Relaxed surfaces of Ge3As2Te6 (R-3m)

Miller indices refer to the conventional cell with roughly a = 4.2 Å, c = 61.3 Å. A slab's termination, or an adsorbate's site, needn't be the most stable one. Unless it was free, the lattice is the bulk crystal's, which may come from another functional.

A (0001) slab (2 As, 3 Ge and 6 Te atoms), relaxed in RPBE:
11
Lattice="4.1673 0 0 -2.0836 3.609 0 0 0 31.4865" pbc="T T F"
Te 0 0 6.925
As 2.084 1.203 8.457
Te 0 2.406 10.377
Ge 0 0 12.108
Te 2.084 1.203 13.958
Ge 0 2.406 15.743
Te 0 0 17.528
Ge 2.084 1.203 19.378
Te 0 2.406 21.11
As 0 0 23.03
Te 2.084 1.203 24.561

A (0001) slab with H added as an adsorbate (6 As, 9 Ge, 1 H and 18 Te atoms), relaxed in RPBE with the first 24 atoms held:
34
Lattice="0 7.218 0 -6.2509 3.609 0 0 0 31.4865" pbc="T T F"
Te 0 0 5.675
Te -2.084 3.609 5.675
Te -4.167 7.218 5.675
As -2.084 1.203 7.207
As -4.167 4.812 7.207
As 0 4.812 7.207
Te -4.167 2.406 9.127
Te 0 2.406 9.127
Te -2.084 6.015 9.127
Ge 0 0 10.858
Ge -2.084 3.609 10.858
Ge -4.167 7.218 10.858
Te -2.084 1.203 12.708
Te -4.167 4.812 12.708
Te 0 4.812 12.708
Ge -4.167 2.406 14.493
Ge 0 2.406 14.493
Ge -2.084 6.015 14.493
Te 0 0 16.278
Te -2.084 3.609 16.278
Te -4.167 7.218 16.278
Ge -2.084 1.203 18.128
Ge -4.167 4.812 18.128
Ge 0 4.812 18.128
Te -4.158 2.402 19.786
Te -6.249 6.025 19.785
Te -2.095 6.009 19.788
As -2.082 3.614 21.725
As -4.162 7.217 21.725
As -0.005 7.215 23.083
Te -2.48 1.432 23.463
Te 0 4.354 23.463
Te -3.772 5.04 23.461
H -6.245 3.613 24.624

A (0001) slab with H added as an adsorbate (6 As, 9 Ge, 1 H and 18 Te atoms, net moment 0.9 μB), relaxed in RPBE with the first 24 atoms held:
34
Lattice="0 7.218 0 -6.2509 3.609 0 0 0 31.4865" pbc="T T F"
Te 0 0 5.675
Te -2.084 3.609 5.675
Te -4.167 7.218 5.675
As -2.084 1.203 7.207
As -4.167 4.812 7.207
As 0 4.812 7.207
Te -4.167 2.406 9.127
Te 0 2.406 9.127
Te -2.084 6.015 9.127
Ge 0 0 10.858
Ge -2.084 3.609 10.858
Ge -4.167 7.218 10.858
Te -2.084 1.203 12.708
Te -4.167 4.812 12.708
Te 0 4.812 12.708
Ge -4.167 2.406 14.493
Ge 0 2.406 14.493
Ge -2.084 6.015 14.493
Te 0 0 16.278
Te -2.084 3.609 16.278
Te -4.167 7.218 16.278
Ge -2.084 1.203 18.128
Ge -4.167 4.812 18.128
Ge 0 4.812 18.128
Te -0.01 2.416 19.899
Te -2.12 5.994 19.853
Te -4.164 9.612 19.899
As -2.025 3.573 21.771
As -0.126 7.144 21.775
As -4.168 7.284 21.776
Te -2.046 1.217 23.304
Te -6.22 8.447 23.304
Te -3.979 4.922 23.551
H -2.645 5.69 24.317

A (0001) slab (6 As, 9 Ge and 18 Te atoms), relaxed in RPBE with the first 24 atoms held:
33
Lattice="0 7.218 0 -6.2509 3.609 0 0 0 31.4865" pbc="T T F"
Te 0 0 5.675
Te -2.084 3.609 5.675
Te -4.167 7.218 5.675
As -2.084 1.203 7.207
As -4.167 4.812 7.207
As 0 4.812 7.207
Te -4.167 2.406 9.127
Te 0 2.406 9.127
Te -2.084 6.015 9.127
Ge 0 0 10.858
Ge -2.084 3.609 10.858
Ge -4.167 7.218 10.858
Te -2.084 1.203 12.708
Te -4.167 4.812 12.708
Te 0 4.812 12.708
Ge -4.167 2.406 14.493
Ge 0 2.406 14.493
Ge -2.084 6.015 14.493
Te 0 0 16.278
Te -2.084 3.609 16.278
Te -4.167 7.218 16.278
Ge -2.084 1.203 18.128
Ge -4.167 4.812 18.128
Ge 0 4.812 18.128
Te -0.003 2.405 19.892
Te -2.087 6.013 19.893
Te -4.17 9.622 19.892
As -2.091 3.605 21.788
As -4.175 7.214 21.788
As -0.007 7.213 21.792
Te -4.174 4.808 23.328
Te -0.006 4.809 23.328
Te -2.089 8.417 23.328

A (0001) slab with N added as an adsorbate (6 As, 9 Ge, 1 N and 18 Te atoms), relaxed in RPBE with the first 24 atoms held:
34
Lattice="0 7.218 0 -6.2509 3.609 0 0 0 31.4865" pbc="T T F"
Te 0 0 5.675
Te -2.084 3.609 5.675
Te -4.167 7.218 5.675
As -2.084 1.203 7.207
As -4.167 4.812 7.207
As 0 4.812 7.207
Te -4.167 2.406 9.127
Te 0 2.406 9.127
Te -2.084 6.015 9.127
Ge 0 0 10.858
Ge -2.084 3.609 10.858
Ge -4.167 7.218 10.858
Te -2.084 1.203 12.708
Te -4.167 4.812 12.708
Te 0 4.812 12.708
Ge -4.167 2.406 14.493
Ge 0 2.406 14.493
Ge -2.084 6.015 14.493
Te 0 0 16.278
Te -2.084 3.609 16.278
Te -4.167 7.218 16.278
Ge -2.084 1.203 18.128
Ge -4.167 4.812 18.128
Ge 0 4.812 18.128
Te -0.002 2.414 19.794
Te -2.06 6.017 19.794
Te -4.198 9.628 19.803
As -4.16 7.096 21.747
As -2.079 3.483 21.75
As -6.218 10.726 22.352
Te -3.954 4.914 23.364
Te -2.291 8.516 23.356
Te -6.25 7.685 23.624
N -6.201 9.663 23.794

A (0001) slab with N added as an adsorbate (6 As, 9 Ge, 1 N and 18 Te atoms), relaxed in RPBE with the first 24 atoms held:
34
Lattice="0 7.218 0 -6.2509 3.609 0 0 0 31.4865" pbc="T T F"
Te 0 0 5.675
Te -2.084 3.609 5.675
Te -4.167 7.218 5.675
As -2.084 1.203 7.207
As -4.167 4.812 7.207
As 0 4.812 7.207
Te -4.167 2.406 9.127
Te 0 2.406 9.127
Te -2.084 6.015 9.127
Ge 0 0 10.858
Ge -2.084 3.609 10.858
Ge -4.167 7.218 10.858
Te -2.084 1.203 12.708
Te -4.167 4.812 12.708
Te 0 4.812 12.708
Ge -4.167 2.406 14.493
Ge 0 2.406 14.493
Ge -2.084 6.015 14.493
Te 0 0 16.278
Te -2.084 3.609 16.278
Te -4.167 7.218 16.278
Ge -2.084 1.203 18.128
Ge -4.167 4.812 18.128
Ge 0 4.812 18.128
Te -4.196 2.435 19.829
Te -6.241 6.009 19.787
Te -2.091 6.018 19.773
As -1.932 3.597 21.758
As -4.013 7.232 21.762
As -6.046 10.682 22.34
Te -2.25 1.335 23.355
Te -6.201 8.12 23.396
Te -3.508 5.161 23.641
N -5.029 3.878 23.745

A (0001) slab with N added as an adsorbate (6 As, 9 Ge, 1 N and 18 Te atoms), relaxed in RPBE with the first 24 atoms held:
34
Lattice="0 7.218 0 -6.2509 3.609 0 0 0 31.4865" pbc="T T F"
Te 0 0 5.675
Te -2.084 3.609 5.675
Te -4.167 7.218 5.675
As -2.084 1.203 7.207
As -4.167 4.812 7.207
As 0 4.812 7.207
Te -4.167 2.406 9.127
Te 0 2.406 9.127
Te -2.084 6.015 9.127
Ge 0 0 10.858
Ge -2.084 3.609 10.858
Ge -4.167 7.218 10.858
Te -2.084 1.203 12.708
Te -4.167 4.812 12.708
Te 0 4.812 12.708
Ge -4.167 2.406 14.493
Ge 0 2.406 14.493
Ge -2.084 6.015 14.493
Te 0 0 16.278
Te -2.084 3.609 16.278
Te -4.167 7.218 16.278
Ge -2.084 1.203 18.128
Ge -4.167 4.812 18.128
Ge 0 4.812 18.128
Te 0 2.409 19.654
Te -2.081 6.013 19.654
Te -4.17 9.623 19.655
N -4.413 9.514 24.34
As -2.85 3.198 25.05
As -4.414 7.708 25.046
As -5.977 10.416 25.046
Te -4.416 4.707 26.659
Te -0.252 4.698 26.658
Te -2.326 8.305 26.659

A (0001) slab with C added as an adsorbate (6 As, 1 C, 9 Ge and 18 Te atoms, net moment 1.2 μB), relaxed in RPBE with the first 24 atoms held:
34
Lattice="0 7.218 0 -6.2509 3.609 0 0 0 31.4865" pbc="T T F"
Te 0 0 5.675
Te -2.084 3.609 5.675
Te -4.167 7.218 5.675
As -2.084 1.203 7.207
As -4.167 4.812 7.207
As 0 4.812 7.207
Te -4.167 2.406 9.127
Te 0 2.406 9.127
Te -2.084 6.015 9.127
Ge 0 0 10.858
Ge -2.084 3.609 10.858
Ge -4.167 7.218 10.858
Te -2.084 1.203 12.708
Te -4.167 4.812 12.708
Te 0 4.812 12.708
Ge -4.167 2.406 14.493
Ge 0 2.406 14.493
Ge -2.084 6.015 14.493
Te 0 0 16.278
Te -2.084 3.609 16.278
Te -4.167 7.218 16.278
Ge -2.084 1.203 18.128
Ge -4.167 4.812 18.128
Ge 0 4.812 18.128
Te -2.085 6.013 19.791
Te -0.003 2.404 19.88
Te -4.171 9.623 19.88
As -2.068 3.575 21.723
As -6.172 3.657 21.731
As -4.196 7.255 21.725
Te -3.905 4.966 23.405
Te -0.242 4.965 23.391
Te -2.075 8.138 23.389
C -2.067 6.027 23.945

A (0001) slab with C added as an adsorbate (6 As, 1 C, 9 Ge and 18 Te atoms), relaxed in RPBE with the first 24 atoms held:
34
Lattice="0 7.218 0 -6.2509 3.609 0 0 0 31.4865" pbc="T T F"
Te 0 0 5.675
Te -2.084 3.609 5.675
Te -4.167 7.218 5.675
As -2.084 1.203 7.207
As -4.167 4.812 7.207
As 0 4.812 7.207
Te -4.167 2.406 9.127
Te 0 2.406 9.127
Te -2.084 6.015 9.127
Ge 0 0 10.858
Ge -2.084 3.609 10.858
Ge -4.167 7.218 10.858
Te -2.084 1.203 12.708
Te -4.167 4.812 12.708
Te 0 4.812 12.708
Ge -4.167 2.406 14.493
Ge 0 2.406 14.493
Ge -2.084 6.015 14.493
Te 0 0 16.278
Te -2.084 3.609 16.278
Te -4.167 7.218 16.278
Ge -2.084 1.203 18.128
Ge -4.167 4.812 18.128
Ge 0 4.812 18.128
Te -4.167 2.406 19.747
Te 0 2.405 19.689
Te -2.085 6.016 19.689
C -4.17 9.622 21.934
As -2.53 3.351 22.705
As -4.173 7.726 22.697
As -5.814 10.568 22.696
Te -4.175 4.752 24.307
Te -6.206 8.448 24.308
Te -2.14 8.444 24.307
